Relaxed crystal structures

HgMoO4 (I41/a), relaxed in r2SCAN:
{"group": "I4_1/a", "origin": 2, "cell": {"a": 5.248, "c": 11.319}, "sites": [["Hg", "4a", 0, 0.25, 0.125], ["Mo", "4b", 0, 0.25, 0.625], ["O", "16f", 0.1522, 0.0109, 0.7116]]}
